Relaxed crystal structures

K2ZnS2 (Ibam), relaxed in HSE06:
{"group": "Ibam", "cell": {"a": 6.758, "b": 12.657, "c": 6.212}, "sites": [["K", "8j", 0.1663, 0.3543, 0], ["Zn", "4a", 0, 0, 0.25], ["S", "8j", 0.1882, 0.1018, 0]]}

MgS (F-43m), relaxed in HSE06:
{"group": "F-43m", "cell": {"a": 5.663}, "sites": [["Mg", "4a", 0, 0, 0], ["S", "4c", 0.25, 0.25, 0.25]]}
